Relaxed surfaces of SiAs2Cs2 (Ibam)

Miller indices refer to the conventional cell with roughly a = 7.5 Å, b = 14.2 Å, c = 6.4 Å. A slab's termination, or an adsorbate's site, needn't be the most stable one. Unless it was free, the lattice is the bulk crystal's, which may come from another functional.

A (010) slab (8 As, 8 Cs and 4 Si atoms), relaxed in r2SCAN:
20
Lattice="6.4511 0 0 0 7.6708 0 0 0 27.9503" pbc="T T F"
Cs 3.226 1.426 8.146
Cs 0 6.245 8.146
As 0 2.635 9.024
As 3.226 5.035 9.024
Si 1.613 3.835 10.329
Si 4.838 3.835 10.329
As 3.226 2.634 11.624
As 0 5.037 11.624
Cs 0 1.273 12.456
Cs 3.226 6.397 12.456
Cs 3.226 2.562 15.495
Cs 0 5.109 15.495
As 0 1.201 16.327
As 3.226 6.469 16.327
Si 1.613 0 17.622
Si 4.838 0 17.622
As 3.226 1.2 18.926
As 0 6.471 18.926
Cs 0 2.409 19.804
Cs 3.226 5.262 19.804

A (110) slab (8 As, 8 Cs and 4 Si atoms), relaxed in r2SCAN:
20
Lattice="6.4511 0 0 3.2255 8.2524 0 0 0 29.6798" pbc="T T F"
Cs 6.451 0.722 8.33
As 3.226 0.62 9.797
Cs 6.451 5.173 10.172
As 3.226 6.562 11.004
Si 1.619 0.007 11.463
Si 4.832 0.007 11.463
As 6.451 1.725 11.885
Cs 3.226 3.111 12.636
As 6.451 7.623 13.114
Cs 3.226 7.571 14.712
Cs 6.451 4.247 14.968
As 3.226 4.194 16.566
Cs 3.226 0.454 17.044
As 6.451 1.84 17.794
Si 1.619 3.558 18.217
Si 4.832 3.558 18.217
As 6.451 5.256 18.676
Cs 3.226 6.645 19.508
As 3.226 2.945 19.883
Cs 6.451 2.843 21.35

A (130) slab (12 As, 12 Cs and 6 Si atoms), relaxed in r2SCAN:
30
Lattice="6.4511 0 0 3.2255 13.6303 0 0 0 30.9438" pbc="T T F"
Cs 6.451 5.93 8.239
As 3.226 6.278 9.658
Cs 3.226 9.754 10.866
As 6.451 8.295 10.984
Si 1.615 6.564 11.404
Si 4.836 6.564 11.404
Cs 3.226 3.232 11.741
As 6.451 4.85 11.781
Cs 6.451 11.91 12.405
As 3.226 6.846 13.149
As 3.226 12.615 13.728
Cs 6.451 7.518 14.587
Cs 6.451 2.598 14.878
As 3.226 1.011 14.97
Si 4.826 12.951 15.472
Si 8.076 12.951 15.472
As 6.451 11.26 15.973
Cs 3.226 9.674 16.065
Cs 3.226 4.754 16.357
As 3.226 13.286 17.216
As 6.451 5.425 17.795
Cs 3.226 0.362 18.539
As 3.226 7.421 19.163
Cs 6.451 9.039 19.203
Si 1.611 5.708 19.54
Si 4.84 5.708 19.54
As 3.226 3.977 19.96
Cs 6.451 2.518 20.078
As 6.451 5.994 21.286
Cs 3.226 6.342 22.704

A (100) slab (12 As, 12 Cs and 6 Si atoms), relaxed in r2SCAN:
30
Lattice="6.4511 0 0 0 14.6138 0 0 0 29.1628" pbc="T T F"
Cs 0 5.185 8.347
Cs 3.226 9.428 8.347
As 3.226 6.017 9.553
As 0 8.597 9.553
Si 1.613 7.307 10.77
Si 4.838 7.307 10.77
As 0 5.99 11.948
As 3.226 8.623 11.948
Cs 0 2.111 12.024
Cs 3.226 12.503 12.024
Cs 3.226 5.109 13.26
Cs 0 9.505 13.26
As 3.226 1.328 13.417
As 0 13.286 13.417
Si 1.613 0 14.581
Si 4.838 0 14.581
As 0 1.328 15.746
As 3.226 13.286 15.746
Cs 0 5.109 15.903
Cs 3.226 9.505 15.903
Cs 3.226 2.111 17.139
Cs 0 12.503 17.139
As 3.226 5.99 17.215
As 0 8.623 17.215
Si 1.613 7.307 18.393
Si 4.838 7.307 18.393
As 0 6.017 19.61
As 3.226 8.597 19.61
Cs 3.226 5.185 20.815
Cs 0 9.428 20.815
